Relaxed structures: I4/mcm KN3(001) on C2/c Li3TaO4(001)

1 cell of KN3(001) on 1 of Li3TaO4(001), with [100] along [1-10]; the film is strained by −1.3% and −1.6% in the plane and +1.5% along its normal. The learned potential PET-MAD placed the film on the substrate, for up to three pairs of terminations. DFT then relaxed up to 6 Å on each side of the interface, with the rest of the substrate held and the rest of the film rigid, and the same atoms of each slab alone.

The interface (12 K, 30 Li, 36 N, 40 O and 10 Ta atoms), relaxed in r2SCAN+rVV10:
128
Lattice="5.9714 0 0 -0.0198 5.9714 0 0 0 56" pbc="T T F"
O 5.022 3.635 7.133
O 2.512 0.967 7.177
Li 0.892 2.075 7.338
Li 0.328 5.115 7.414
Li 3.65 5.215 7.384
O 5.27 0.812 7.542
Ta 3.943 2.138 7.606
O 2.321 3.66 7.62
Li 2.145 0.743 9.458
O 3.717 2.321 9.488
Ta 2.016 3.764 9.517
O 0.756 5.145 9.476
Li 5.519 0.715 9.558
O 0.841 2.291 9.612
O 3.627 5.139 9.649
Li 5.196 3.753 9.702
O 2.339 3.819 11.514
O 5.167 0.674 11.555
Li 0.757 1.998 11.601
Li 3.7 2.259 11.554
Ta 3.711 5.429 11.611
O 2.316 0.697 11.67
O 5.144 3.833 11.71
Li 0.726 5.319 11.72
O 0.669 2.297 13.617
Li 2.236 3.648 13.584
O 3.798 5.127 13.574
Li 2.231 1.005 13.672
O 3.792 2.3 13.72
Ta 5.217 3.532 13.664
Li 5.233 0.734 13.768
O 0.639 5.145 13.763
O 5.298 3.829 15.63
Li 3.733 5.22 15.626
O 2.183 0.684 15.673
Li 3.472 2.25 15.721
Ta 0.935 5.227 15.729
O 5.327 0.669 15.819
Li 0.829 2.236 15.809
O 2.175 3.807 15.776
O 3.781 2.169 17.733
Li 5.127 3.74 17.699
O 0.63 5.307 17.69
Ta 5.021 0.749 17.78
Li 2.484 3.726 17.788
O 3.774 5.292 17.836
Li 2.223 0.756 17.883
O 0.658 2.147 17.879
O 5.318 0.831 19.746
Li 0.723 5.242 19.741
Ta 0.74 2.444 19.845
O 2.164 3.676 19.788
Li 3.725 4.971 19.837
O 2.158 0.849 19.934
Li 3.72 2.328 19.925
O 5.287 3.679 19.892
Li 5.239 0.654 21.806
O 0.818 2.141 21.803
O 3.642 5.285 21.846
Ta 2.241 0.548 21.894
Li 5.205 3.989 21.908
O 3.621 2.165 21.995
Li 2.231 3.718 21.98
O 0.8 5.287 21.957
O 2.33 0.834 23.863
Li 0.787 2.235 23.937
O 5.15 3.681 23.918
O 5.2 0.817 24.019
Ta 3.955 2.218 23.966
Li 0.503 5.237 23.971
O 2.291 3.668 24.087
Li 3.803 5.225 24.073
Li 2.223 0.73 25.913
O 3.646 2.274 25.868
Ta 2.121 3.803 26.01
Li 5.204 3.857 25.992
Li 5.475 0.794 26.077
O 0.793 5.15 26.073
O 0.868 2.33 26.214
O 3.586 5.051 26.233
N 2.593 3.322 28.267
N 3.455 2.528 28.434
N 4.302 1.751 28.588
K 3.704 5.336 29.625
K 0.654 2.272 29.736
N 5.818 0.138 31.485
N 2.844 1.48 31.495
N 3.655 2.331 31.501
N 4.466 3.182 31.5
N 1.527 4.483 31.484
N 0.679 5.297 31.491
K 0.675 2.323 33.205
K 3.653 5.312 33.271
N 1.333 0.314 35.018
N 4.639 1.665 35.01
N 3.663 2.319 35.014
N 2.687 2.971 35.02
N 0.01 4.331 35.016
N 0.66 5.309 35.017
K 3.652 5.308 36.703
K 0.671 2.32 36.836
N 3.005 1.345 38.522
N 3.656 2.323 38.523
N 4.309 3.299 38.524
N 1.644 4.651 38.517
N 0.668 5.304 38.521
N 5.663 5.957 38.526
K 0.676 2.322 40.209
K 3.647 5.306 40.342
N 1.333 0.314 42.031
N 4.639 1.665 42.023
N 3.663 2.319 42.027
N 2.687 2.971 42.032
N 0.01 4.331 42.029
N 0.66 5.309 42.03
K 3.65 5.312 43.775
K 0.671 2.325 43.853
N 2.845 1.474 45.542
N 3.656 2.323 45.538
N 4.468 3.172 45.547
N 5.812 0.152 45.623
N 1.51 4.492 45.627
N 0.666 5.308 45.627
K 0.669 2.328 47.349
K 3.651 5.307 47.372
N 1.523 0.196 48.825
N 5.828 4.487 48.806
N 0.68 5.327 48.818

The strained slab of I4/mcm KN3(001) alone (12 K and 36 N atoms), relaxed in r2SCAN+rVV10:
48
Lattice="5.9714 0 0 -0.0198 5.9714 0 0 0 34.56" pbc="T T F"
N 4.515 1.502 7.024
N 3.674 2.324 7.018
N 2.832 3.146 7.019
K 3.663 5.308 8.436
K 0.689 2.322 8.457
N 2.857 1.475 10.208
N 3.673 2.321 10.206
N 4.489 3.167 10.206
N 5.819 0.148 10.262
N 1.527 4.492 10.263
N 0.677 5.306 10.267
K 0.687 2.32 11.953
K 3.661 5.304 12.029
N 1.342 0.309 13.78
N 4.649 1.661 13.772
N 3.673 2.314 13.776
N 2.696 2.967 13.781
N 0.019 4.326 13.778
N 0.67 5.304 13.779
K 3.661 5.303 15.465
K 0.68 2.316 15.597
N 3.015 1.341 17.284
N 3.665 2.319 17.285
N 4.318 3.295 17.286
N 1.653 4.647 17.278
N 0.677 5.3 17.283
N 5.672 5.953 17.288
K 0.685 2.318 18.971
K 3.656 5.302 19.104
N 1.342 0.309 20.793
N 4.649 1.661 20.785
N 3.673 2.314 20.789
N 2.696 2.967 20.794
N 0.019 4.326 20.791
N 0.67 5.304 20.792
K 3.66 5.307 22.536
K 0.68 2.321 22.615
N 2.854 1.47 24.304
N 3.666 2.319 24.3
N 4.477 3.167 24.309
N 5.822 0.148 24.384
N 1.519 4.487 24.389
N 0.676 5.304 24.389
K 0.678 2.323 26.111
K 3.66 5.303 26.133
N 1.532 0.192 27.587
N 5.838 4.483 27.568
N 0.689 5.323 27.579

The interface (12 K, 30 Li, 36 N, 40 O and 10 Ta atoms), relaxed in r2SCAN+rVV10:
128
Lattice="5.9714 0 0 -0.0198 5.9714 0 0 0 56" pbc="T T F"
O 3.631 5.465 7.091
O 0.967 1.978 7.166
Li 5.227 0.831 7.296
Li 2.076 3.593 7.386
Li 5.08 4.143 7.396
O 0.797 5.197 7.529
Ta 2.146 0.547 7.586
O 3.642 2.212 7.606
Li 0.748 2.277 9.418
O 2.333 0.769 9.47
Ta 3.948 2.307 9.502
O 5.16 3.726 9.465
Li 0.451 5.229 9.54
O 5.179 0.869 9.586
O 2.318 3.642 9.634
Li 3.829 5.284 9.712
Li 2.15 0.758 11.538
O 3.622 2.334 11.498
O 0.794 5.15 11.543
Li 5.468 0.767 11.59
Ta 2.029 3.725 11.595
O 0.797 2.309 11.66
Li 5.204 3.742 11.708
O 3.643 5.137 11.699
O 5.162 0.693 13.603
Li 3.721 2.259 13.556
O 2.324 3.819 13.56
O 2.313 0.696 13.706
Li 0.752 1.988 13.651
O 5.136 3.837 13.749
Li 0.727 5.316 13.739
Ta 3.718 5.433 13.659
Li 2.236 3.648 15.629
O 3.798 5.127 15.62
Li 2.231 1.005 15.717
O 0.669 2.297 15.663
Ta 5.217 3.532 15.71
Li 5.233 0.734 15.813
O 3.792 2.3 15.766
O 0.639 5.145 15.808
O 2.183 0.684 17.718
O 5.298 3.829 17.676
Li 3.733 5.22 17.671
Li 3.472 2.25 17.767
O 2.175 3.807 17.822
Ta 0.935 5.227 17.774
O 5.327 0.669 17.864
Li 0.829 2.236 17.855
Li 5.127 3.74 19.745
O 0.63 5.307 19.735
Ta 5.021 0.749 19.825
O 3.781 2.169 19.778
Li 2.484 3.726 19.833
Li 2.223 0.756 19.928
O 0.658 2.147 19.924
O 3.774 5.292 19.881
O 5.313 0.832 21.789
O 2.158 3.676 21.831
Li 0.713 5.242 21.796
Ta 0.741 2.443 21.887
O 5.288 3.675 21.942
Li 3.717 4.988 21.893
O 2.153 0.854 21.993
Li 3.721 2.319 21.962
Li 5.196 0.691 23.942
O 0.828 2.155 23.854
Li 5.202 3.993 23.935
O 3.609 5.276 23.895
Ta 2.195 0.535 23.967
O 3.643 2.19 24.044
Li 2.228 3.715 24.027
O 0.775 5.268 24.004
O 2.295 0.807 25.902
Li 0.795 2.365 25.885
O 5.094 0.819 25.994
Ta 3.861 2.316 25.96
O 5.176 3.67 26.022
Li 3.727 5.19 25.959
Li 0.425 5.289 26.007
O 2.404 3.541 26.249
N 3.966 1.886 28.306
N 4.776 1.054 28.553
N 5.568 0.238 28.77
K 1.933 0.937 29.822
K 4.882 3.894 29.848
N 4.059 0.096 31.641
N 4.874 0.942 31.644
N 5.69 1.789 31.638
N 2.734 3.104 31.607
N 1.887 3.921 31.616
N 1.042 4.738 31.619
K 1.885 0.945 33.32
K 4.862 3.93 33.412
N 5.846 0.289 35.121
N 4.871 0.942 35.125
N 3.894 1.595 35.13
N 1.217 2.954 35.127
N 1.868 3.932 35.128
N 2.52 4.909 35.129
K 4.859 3.931 36.813
K 1.878 0.944 36.946
N 4.863 0.947 38.634
N 5.516 1.923 38.635
N 2.851 3.275 38.627
N 1.875 3.928 38.632
N 0.898 4.581 38.637
N 4.193 5.94 38.633
K 1.883 0.946 40.32
K 4.854 3.93 40.453
N 5.846 0.289 42.134
N 4.871 0.942 42.138
N 3.894 1.595 42.143
N 1.217 2.954 42.139
N 1.868 3.932 42.141
N 2.52 4.909 42.142
K 4.858 3.935 43.885
K 1.878 0.948 43.963
N 4.863 0.947 45.649
N 4.052 0.098 45.653
N 5.675 1.795 45.658
N 2.717 3.115 45.738
N 1.874 3.932 45.738
N 1.028 4.747 45.733
K 1.876 0.951 47.46
K 4.858 3.931 47.482
N 1.064 3.111 48.917
N 1.887 3.951 48.928
N 2.71 4.791 48.936
